Relaxed surfaces of BiNb3O16AgNa11 (Cm)

Miller indices refer to the conventional cell with roughly a = 9.3 Å, b = 13.0 Å, c = 8.1 Å, beta = 125.6°. A slab's termination, or an adsorbate's site, needn't be the most stable one. Unless it was free, the lattice is the bulk crystal's, which may come from another functional.

A (021) slab (3 Ag, 3 Bi, 33 Na, 9 Nb and 48 O atoms), relaxed in r2SCAN with the first 32 atoms held:
96
Lattice="9.2386 0 0 -0.1017 9.3365 0 0 0 26.7712" pbc="T T F"
O 5.587 3.731 12.029
O 3.647 5.598 12.113
Na 1.24 1.112 12.166
O 3.536 1.501 12.171
O 1.573 3.505 12.215
O 7.768 5.72 12.201
O 5.722 7.666 12.204
Na 8.065 8.106 12.193
Ag 5.853 0.944 12.261
Nb 3.435 3.371 12.341
Na 8.157 3.406 12.271
Na 1.086 5.779 12.27
Na 3.472 8.167 12.263
Nb 5.904 5.807 12.363
O 8.227 1.062 12.477
O 1.114 8.169 12.628
O 3.582 3.484 14.205
O 5.77 5.698 14.228
Na 3.661 1.101 14.529
Nb 1.269 8.016 14.487
O 6.102 1.039 14.633
Bi 8.175 1.129 14.551
O 8.204 3.197 14.602
Na 5.87 3.382 14.592
Na 1.242 3.474 14.577
Na 8.126 5.64 14.551
O 1.121 6.143 14.57
O 3.133 8.148 14.609
Na 5.74 8.081 14.551
O 1.122 0.902 14.727
Na 3.485 5.768 14.657
O 8.291 8.26 14.743
O 1.02 2.957 7.533
Na 3.351 3.434 7.533
Na 8.075 3.383 7.515
Ag 1.139 5.808 7.515
Na 5.808 5.907 7.547
O 8.223 6.347 7.506
Na 3.232 8.09 7.521
O 0.818 8.524 7.496
O 3.066 1.038 7.61
Na 5.725 1.134 7.568
O 6.184 8.266 7.566
O 8.318 0.905 7.679
O 3.407 5.748 7.837
Nb 1.204 1.137 7.934
Nb 8.028 8.218 7.909
O 5.725 3.55 7.985
O 1.178 1.126 9.795
Nb 5.871 3.404 9.834
O 8.059 8.159 9.767
Na 3.528 1.006 9.92
O 5.731 1.531 9.947
Na 1.086 3.508 9.904
Bi 3.413 5.837 9.914
Na 8.202 5.791 9.872
Na 5.711 8.181 9.935
O 7.733 3.534 9.979
O 3.462 7.903 9.966
Na 8.072 1.175 10.091
O 3.658 3.637 10.136
O 5.612 5.619 10.1
O 1.359 5.768 10.059
Na 1.152 8.088 10.062
Na 3.534 3.39 16.673
Na 5.866 5.752 16.661
O 0.989 8.348 16.681
O 8.384 0.875 16.751
O 1.227 2.96 16.843
O 8.177 6.112 16.821
O 6.2 8.109 16.849
O 3.271 1.003 16.852
Na 5.784 1.016 16.873
Na 8.241 3.484 16.854
Ag 1.202 5.568 16.908
Na 3.556 8.044 16.884
Nb 1.403 1.092 16.985
O 3.583 5.699 17.031
Nb 8.068 7.994 16.959
O 5.876 3.4 17.071
O 8.2 8.121 18.822
O 1.254 0.997 18.85
Nb 5.929 3.356 18.904
Bi 3.595 5.712 19.074
Na 8.169 1.122 19.169
O 5.79 1.519 19.246
Na 1.264 3.346 19.227
O 7.768 3.532 19.231
Na 8.239 5.76 19.245
Na 1.274 7.989 19.188
Na 5.898 8.052 19.246
Na 3.581 0.991 19.287
O 3.853 3.586 19.293
O 5.709 5.466 19.289
O 3.651 7.761 19.292
O 1.562 5.606 19.392

A (20-1) slab (3 Ag, 3 Bi, 33 Na, 9 Nb and 48 O atoms), relaxed in r2SCAN with the first 32 atoms held:
96
Lattice="9.2386 0 0 0.1347 9.2376 0 0 0 26.9556" pbc="T T F"
Ag 1.116 1.099 12.093
O 5.623 3.566 12.078
O 3.647 5.57 12.078
Na 8.126 8.008 12.145
O 3.49 1.314 12.214
O 1.365 3.47 12.214
O 7.768 5.657 12.201
O 5.77 7.685 12.201
Na 5.741 1.003 12.26
Bi 3.438 3.388 12.303
Na 8.163 3.366 12.275
Na 1.086 5.726 12.26
Nb 5.904 5.818 12.29
Na 3.485 8.113 12.275
O 8.037 1.004 12.649
O 1.121 8.021 12.649
O 5.722 5.639 14.147
O 3.466 3.416 14.371
Nb 7.936 1.153 14.521
Nb 1.269 7.918 14.521
Na 3.42 1.083 14.556
Na 1.133 3.404 14.556
Na 5.743 3.388 14.648
Na 8.065 5.624 14.586
Na 3.472 5.693 14.648
Na 5.74 7.982 14.586
O 6.074 1.026 14.654
O 8.084 3.016 14.654
O 1.114 6.058 14.654
O 3.133 8.039 14.654
O 8.291 8.171 14.768
O 0.849 0.837 14.878
O 3.038 0.998 7.486
O 8.329 0.962 7.451
Na 5.701 1.175 7.52
O 1.042 3.023 7.486
Na 8.037 3.497 7.491
Na 1.258 5.683 7.52
Ag 5.889 5.804 7.468
O 8.265 6.044 7.459
Na 3.614 7.985 7.491
O 6.163 8.176 7.459
O 1.083 8.314 7.451
Na 3.431 3.381 7.589
Bi 8.211 8.092 7.725
Nb 1.195 1.178 7.794
O 5.706 3.457 7.975
O 3.54 5.655 7.975
O 1.145 1.128 9.618
Nb 5.872 3.352 9.848
Nb 3.437 5.823 9.848
O 8.195 8.076 9.761
Na 3.474 1.019 9.941
Na 1.069 3.459 9.941
Na 8.165 5.739 9.892
Na 5.858 8.08 9.892
O 5.725 1.484 9.96
O 7.741 3.471 9.957
O 1.567 5.703 9.96
O 3.583 7.689 9.957
Na 8.057 1.129 10.113
O 3.655 3.602 10.078
Na 1.246 8.04 10.113
O 5.587 5.506 10.176
O 8.154 0.904 16.736
O 1.023 8.139 16.736
Na 3.373 3.324 16.757
Ag 5.769 5.686 16.818
O 3.022 0.987 16.865
Na 5.573 1.02 16.937
O 1.031 3.008 16.865
Na 1.101 5.557 16.937
O 8.121 5.888 16.891
O 6.006 8.034 16.891
Nb 1.162 1.145 16.994
Na 8.019 3.458 16.952
Na 3.574 7.967 16.952
Bi 8.077 7.96 16.991
O 5.675 3.301 17.101
O 3.383 5.626 17.101
O 1.002 0.987 18.851
Nb 5.677 3.334 18.975
Nb 3.416 5.628 18.975
O 8.118 8 19.04
O 3.598 3.546 19.168
Na 3.339 1.067 19.303
Na 7.907 1.1 19.312
Na 1.116 3.324 19.303
O 7.541 3.461 19.28
Na 7.982 5.673 19.344
O 3.57 7.49 19.28
Na 1.215 7.89 19.312
Na 5.788 7.898 19.344
O 5.545 1.501 19.362
O 1.582 5.523 19.362
O 5.385 5.307 19.546

A (001) slab (2 Ag, 2 Bi, 22 Na, 6 Nb and 32 O atoms), relaxed in r2SCAN with the first 29 atoms held:
64
Lattice="7.9906 0 0 -2.5353 7.5777 0 0 0 26.5931" pbc="T T F"
O 1.013 1.407 10.68
Na 4.812 0.981 10.794
Na -0.596 4.874 10.794
Ag 4.941 6.864 10.761
Nb 2.1 2.917 10.906
O 3.318 2.173 12.119
O 1.008 3.836 12.119
Na 2.114 0.104 12.344
Na -0.573 2.038 12.344
Na 4.839 3.934 12.428
Na 2.195 5.837 12.428
O 6.194 0.095 12.604
O -1.875 5.904 12.604
Na 4.717 1.128 13.989
Na 2.212 3.073 14.024
Na -0.427 4.831 13.989
Bi 4.848 6.734 14.024
O 3.64 5.056 14.095
O 0.682 0.948 14.296
O 6.343 2.765 14.279
O 0.609 6.893 14.279
O 3.197 1.773 15.631
O 0.667 3.595 15.631
Nb 2.248 0.151 15.693
O 6.387 0.182 15.701
Nb -0.57 2.18 15.693
Na 4.806 3.906 15.702
Na 2.18 5.797 15.702
O -1.854 6.115 15.701
Na 4.693 1.031 7.542
Bi 1.999 2.777 7.488
Na -0.511 4.777 7.542
O 0.81 1.125 7.58
Na 4.934 6.854 7.554
O 5.762 3.051 7.718
O 1.065 6.433 7.718
O 3.519 4.888 7.954
Na 7.32 1.916 9.125
O 3.332 2.221 9.069
O 1.049 3.864 9.069
Nb 4.93 3.953 9.091
O 6.002 5.529 9.077
Nb 2.185 5.93 9.091
O 3.339 7.446 9.077
Na -0.505 7.549 9.125
O 3.286 4.564 10.512
O 5.825 3.103 10.555
O 1.094 6.508 10.555
O 0.647 0.898 17.025
O 6.368 2.808 17.104
O 0.642 6.93 17.104
O 3.791 5.266 17.249
Na 4.787 1.112 17.32
Ag 2.143 2.976 17.262
Na -0.464 4.892 17.32
Nb 4.876 6.772 17.515
O 3.331 2.245 18.644
O 1.072 3.872 18.644
O 6.325 0.14 18.672
Na 4.858 3.893 18.733
Na 2.151 5.842 18.733
O -1.874 6.043 18.672
Na 2.122 0.313 18.886
Na -0.376 2.112 18.886
